Relaxed surfaces of Ca3B2O6 (R-3c)

Miller indices refer to the conventional cell with roughly a = 8.6 Å, c = 11.8 Å. A slab's termination, or an adsorbate's site, needn't be the most stable one. Unless it was free, the lattice is the bulk crystal's, which may come from another functional.

A (0001) slab (8 B, 12 Ca and 24 O atoms), relaxed in r2SCAN:
44
Lattice="8.6237 0 0 -4.3119 7.4684 0 0 0 21.7083" pbc="T T F"
B 0 0 7.621
O 1.371 0.198 7.666
O 7.766 1.088 7.666
O 3.798 6.182 7.666
Ca 1.031 2.447 8.092
Ca -2.708 5.351 8.092
Ca 1.677 7.138 8.092
O -0.827 3.882 8.309
O 1.363 4.811 8.309
B 0 4.979 8.329
O -0.536 6.244 8.309
O 4.927 1.255 9.449
B 4.312 2.489 9.422
O 2.935 2.574 9.449
O 5.074 3.64 9.449
Ca 2.777 0.221 9.815
Ca 7.044 2.294 9.815
Ca 3.115 4.953 9.815
B 0 0 10.312
O 0.586 1.255 10.286
O -3.518 6.334 10.286
O 2.932 7.348 10.286
O -0.586 3.724 11.422
B 0 4.979 11.396
O 1.38 5.099 11.422
O -0.794 6.114 11.422
Ca 5.509 0.026 11.893
Ca 1.58 2.685 11.893
Ca 5.847 4.758 11.893
O 3.55 1.339 12.26
O 5.689 2.405 12.26
B 4.312 2.489 12.286
O 3.697 3.724 12.26
B 0 0 13.379
O 7.26 0.168 13.399
O 0.827 1.097 13.399
O 4.848 6.204 13.399
Ca -1.031 2.531 13.616
Ca 2.635 5.309 13.616
Ca -1.604 7.096 13.616
O 0.857 3.891 14.042
O -1.371 4.78 14.042
O 0.513 6.265 14.042
B 0 4.979 14.087

A (0001) slab with CO added as an adsorbate (8 B, 1 C, 12 Ca and 25 O atoms), relaxed in r2SCAN with the first 22 atoms held:
46
Lattice="8.6237 0 0 -4.3119 7.4684 0 0 0 21.7083" pbc="T T F"
B 0 0 6.371
O 1.371 0.198 6.416
O 7.766 1.088 6.416
O 3.798 6.182 6.416
Ca 1.031 2.447 6.842
Ca -2.708 5.351 6.842
Ca 1.677 7.138 6.842
O -0.827 3.882 7.059
O 1.363 4.811 7.059
B 0 4.979 7.079
O -0.536 6.244 7.059
O 4.927 1.255 8.199
B 4.312 2.489 8.172
O 2.935 2.574 8.199
O 5.074 3.64 8.199
Ca 2.777 0.221 8.565
Ca 7.044 2.294 8.565
Ca 3.115 4.953 8.565
O 0.586 1.255 9.036
O -3.518 6.334 9.036
O 2.932 7.348 9.036
B 0 0 9.062
B -0.001 4.982 10.144
O -0.589 3.728 10.172
O 1.38 5.1 10.172
O -0.791 6.119 10.169
Ca 5.503 0.028 10.624
Ca 1.569 2.686 10.647
Ca 5.854 4.769 10.649
O 3.55 1.343 11.018
O 5.688 2.41 11.008
B 4.311 2.495 11.034
O 3.695 3.728 11.007
B 8.612 0.004 12.121
O 7.248 0.165 12.133
O 0.808 1.106 12.146
O 4.843 6.21 12.151
Ca -1.05 2.532 12.396
Ca 2.637 5.31 12.352
Ca -1.618 7.12 12.407
O 0.852 3.896 12.794
O -1.372 4.796 12.797
B -0.002 4.984 12.841
O 0.526 6.269 12.796
C 4.379 1.162 14.061
O 5.384 1.64 14.257

A (0001) slab with CO added as an adsorbate (8 B, 1 C, 12 Ca and 25 O atoms), relaxed in r2SCAN with the first 22 atoms held:
46
Lattice="8.6237 0 0 -4.3119 7.4684 0 0 0 21.7083" pbc="T T F"
B 0 0 6.371
O 1.371 0.198 6.416
O 7.766 1.088 6.416
O 3.798 6.182 6.416
Ca 1.031 2.447 6.842
Ca -2.708 5.351 6.842
Ca 1.677 7.138 6.842
O -0.827 3.882 7.059
O 1.363 4.811 7.059
B 0 4.979 7.079
O -0.536 6.244 7.059
O 4.927 1.255 8.199
B 4.312 2.489 8.172
O 2.935 2.574 8.199
O 5.074 3.64 8.199
Ca 2.777 0.221 8.565
Ca 7.044 2.294 8.565
Ca 3.115 4.953 8.565
O 0.586 1.255 9.036
O -3.518 6.334 9.036
O 2.932 7.348 9.036
B 0 0 9.062
B 0.002 4.98 10.144
O -0.585 3.725 10.171
O 1.382 5.098 10.173
O -0.789 6.115 10.168
Ca 5.504 0.026 10.642
Ca 1.582 2.683 10.639
Ca 5.851 4.765 10.646
O 3.552 1.341 11.018
O 5.691 2.407 11.01
B 4.314 2.491 11.039
O 3.699 3.726 11.008
O 0.813 1.099 12.127
O 4.843 6.204 12.149
B 4.302 7.468 12.123
O 7.25 0.163 12.153
Ca -1.033 2.529 12.359
Ca 2.641 5.303 12.361
Ca -1.618 7.113 12.397
O 0.857 3.885 12.789
O -1.369 4.782 12.8
B 0.001 4.971 12.839
O 0.525 6.256 12.8
C 3.711 0.049 14.917
O 0.103 7.457 15.794

A (0001) slab with H2O added as an adsorbate (8 B, 12 Ca, 2 H and 25 O atoms), relaxed in r2SCAN with the first 22 atoms held:
47
Lattice="8.6237 0 0 -4.3119 7.4684 0 0 0 21.7083" pbc="T T F"
B 0 0 6.371
O 1.371 0.198 6.416
O 7.766 1.088 6.416
O 3.798 6.182 6.416
Ca 1.031 2.447 6.842
Ca -2.708 5.351 6.842
Ca 1.677 7.138 6.842
O -0.827 3.882 7.059
O 1.363 4.811 7.059
B 0 4.979 7.079
O -0.536 6.244 7.059
O 4.927 1.255 8.199
B 4.312 2.489 8.172
O 2.935 2.574 8.199
O 5.074 3.64 8.199
Ca 2.777 0.221 8.565
Ca 7.044 2.294 8.565
Ca 3.115 4.953 8.565
O 0.586 1.255 9.036
O -3.518 6.334 9.036
O 2.932 7.348 9.036
B 0 0 9.062
O -0.571 3.72 10.198
B 0.013 4.978 10.162
O 1.396 5.086 10.204
O -0.773 6.111 10.16
Ca 5.495 0.022 10.643
Ca 1.602 2.676 10.581
Ca -2.752 4.802 10.687
O 3.557 1.343 10.995
O 5.694 2.413 11
B 4.318 2.494 11.035
O 3.707 3.732 11.022
O 0.787 1.125 12.039
B 8.615 0.012 12.103
O 7.248 0.154 12.143
O 4.871 6.233 12.195
Ca -1.046 2.529 12.326
Ca 2.646 5.311 12.364
Ca -1.59 7.199 12.532
O -1.35 4.766 12.828
O 0.535 6.236 12.822
O 0.884 3.856 12.925
B 0.014 4.959 12.904
H 1.848 2.335 13.718
O 2.49 1.687 14.083
H 2.901 2.106 14.842

A (0001) slab with H2O added as an adsorbate (8 B, 12 Ca, 2 H and 25 O atoms), relaxed in r2SCAN with the first 22 atoms held:
47
Lattice="8.6237 0 0 -4.3119 7.4684 0 0 0 21.7083" pbc="T T F"
B 0 0 6.371
O 1.371 0.198 6.416
O 7.766 1.088 6.416
O 3.798 6.182 6.416
Ca 1.031 2.447 6.842
Ca -2.708 5.351 6.842
Ca 1.677 7.138 6.842
O -0.827 3.882 7.059
O 1.363 4.811 7.059
B 0 4.979 7.079
O -0.536 6.244 7.059
O 4.927 1.255 8.199
B 4.312 2.489 8.172
O 2.935 2.574 8.199
O 5.074 3.64 8.199
Ca 2.777 0.221 8.565
Ca 7.044 2.294 8.565
Ca 3.115 4.953 8.565
O 0.586 1.255 9.036
O -3.518 6.334 9.036
O 2.932 7.348 9.036
B 0 0 9.062
O -0.596 3.73 10.182
B -0.003 4.979 10.151
O 1.377 5.094 10.17
O -0.795 6.117 10.184
Ca 5.515 0.023 10.636
Ca 5.85 4.751 10.629
Ca 1.561 2.685 10.655
O 3.549 1.342 10.999
O 5.691 2.402 11.002
B 4.315 2.489 11.03
O 3.698 3.724 11
O 7.281 0.129 12.107
B -4.291 7.446 12.119
O 0.832 1.086 12.16
O 4.881 6.187 12.156
Ca -1.066 2.464 12.436
Ca 2.655 5.293 12.363
Ca -1.585 7.125 12.358
O 0.844 3.888 12.802
O 0.541 6.269 12.784
O -1.365 4.833 12.856
B 0.023 4.993 12.855
H -2.048 3.969 14.024
O 6.28 3.088 14.419
H 6.515 3.095 15.348

A (0001) slab (8 B, 12 Ca and 24 O atoms), relaxed in HSE06+D4 with the first 22 atoms held:
44
Lattice="8.6237 0 0 -4.3119 7.4684 0 0 0 21.7083" pbc="T T F"
B 0 0 6.371
O 1.371 0.198 6.416
O 7.766 1.088 6.416
O 3.798 6.182 6.416
Ca 1.031 2.447 6.842
Ca -2.708 5.351 6.842
Ca 1.677 7.138 6.842
O -0.827 3.882 7.059
O 1.363 4.811 7.059
B 0 4.979 7.079
O -0.536 6.244 7.059
O 4.927 1.255 8.199
B 4.312 2.489 8.172
O 2.935 2.574 8.199
O 5.074 3.64 8.199
Ca 2.777 0.221 8.565
Ca 7.044 2.294 8.565
Ca 3.115 4.953 8.565
O 0.586 1.255 9.036
O -3.518 6.334 9.036
O 2.932 7.348 9.036
B 0 0 9.062
B 0 4.979 10.133
O -0.584 3.727 10.157
O 1.376 5.1 10.157
O -0.793 6.11 10.157
Ca 5.507 0.029 10.637
Ca 1.583 2.684 10.637
Ca 5.845 4.755 10.637
O 3.553 1.342 11.013
O 5.685 2.406 11.013
B 4.312 2.489 11.04
O 3.697 3.72 11.013
B 0 0 12.113
O 7.264 0.169 12.133
O 0.826 1.093 12.133
O 4.845 6.206 12.133
Ca -1.028 2.532 12.351
Ca 2.633 5.313 12.351
Ca -1.606 7.093 12.351
O 0.858 3.896 12.774
O -1.367 4.777 12.774
B 0 4.979 12.816
O 0.508 6.263 12.774

A (0001) slab with CO added as an adsorbate (8 B, 1 C, 12 Ca and 25 O atoms), relaxed in HSE06+D4 with the first 22 atoms held:
46
Lattice="8.6237 0 0 -4.3119 7.4684 0 0 0 21.7083" pbc="T T F"
B 0 0 6.371
O 1.371 0.198 6.416
O 7.766 1.088 6.416
O 3.798 6.182 6.416
Ca 1.031 2.447 6.842
Ca -2.708 5.351 6.842
Ca 1.677 7.138 6.842
O -0.827 3.882 7.059
O 1.363 4.811 7.059
B 0 4.979 7.079
O -0.536 6.244 7.059
O 4.927 1.255 8.199
B 4.312 2.489 8.172
O 2.935 2.574 8.199
O 5.074 3.64 8.199
Ca 2.777 0.221 8.565
Ca 7.044 2.294 8.565
Ca 3.115 4.953 8.565
O 0.586 1.255 9.036
O -3.518 6.334 9.036
O 2.932 7.348 9.036
B 0 0 9.062
B -0.001 4.98 10.135
O -0.586 3.729 10.163
O 1.376 5.099 10.16
O -0.791 6.113 10.158
Ca 5.503 0.028 10.622
Ca 1.573 2.684 10.641
Ca 5.852 4.765 10.645
O 3.553 1.344 11.014
O 5.683 2.41 11.014
B 4.311 2.493 11.035
O 3.696 3.723 11.012
B 8.614 0.004 12.111
O 7.254 0.167 12.125
O 0.811 1.1 12.133
O 4.842 6.212 12.139
Ca 2.633 5.313 12.341
Ca -1.041 2.533 12.377
Ca -1.616 7.113 12.388
O 0.855 3.899 12.782
O -1.366 4.79 12.782
B 0 4.983 12.822
O 0.52 6.266 12.777
C 4.374 1.214 14.115
O 5.365 1.697 14.327

A (0001) slab with CO added as an adsorbate (8 B, 1 C, 12 Ca and 25 O atoms), relaxed in HSE06+D4 with the first 22 atoms held:
46
Lattice="8.6237 0 0 -4.3119 7.4684 0 0 0 21.7083" pbc="T T F"
B 0 0 6.371
O 1.371 0.198 6.416
O 7.766 1.088 6.416
O 3.798 6.182 6.416
Ca 1.031 2.447 6.842
Ca -2.708 5.351 6.842
Ca 1.677 7.138 6.842
O -0.827 3.882 7.059
O 1.363 4.811 7.059
B 0 4.979 7.079
O -0.536 6.244 7.059
O 4.927 1.255 8.199
B 4.312 2.489 8.172
O 2.935 2.574 8.199
O 5.074 3.64 8.199
Ca 2.777 0.221 8.565
Ca 7.044 2.294 8.565
Ca 3.115 4.953 8.565
O 0.586 1.255 9.036
O -3.518 6.334 9.036
O 2.932 7.348 9.036
B 0 0 9.062
B 0.002 4.979 10.133
O -0.582 3.726 10.16
O 1.378 5.099 10.161
O -0.79 6.109 10.156
Ca 5.503 0.026 10.636
Ca 1.584 2.682 10.633
Ca 5.849 4.762 10.639
O 3.554 1.342 11.019
O 5.686 2.406 11.013
B 4.313 2.489 11.041
O 3.7 3.721 11.011
O 7.254 0.165 12.14
O 0.813 1.092 12.114
O 4.838 6.206 12.135
B 4.302 7.467 12.109
Ca -1.028 2.529 12.344
Ca 2.636 5.307 12.345
Ca -1.619 7.106 12.378
O 0.859 3.888 12.775
O -1.364 4.776 12.782
B 0.001 4.97 12.818
O 0.518 6.253 12.778
C 3.712 0.122 14.911
O 4.416 0.097 15.783
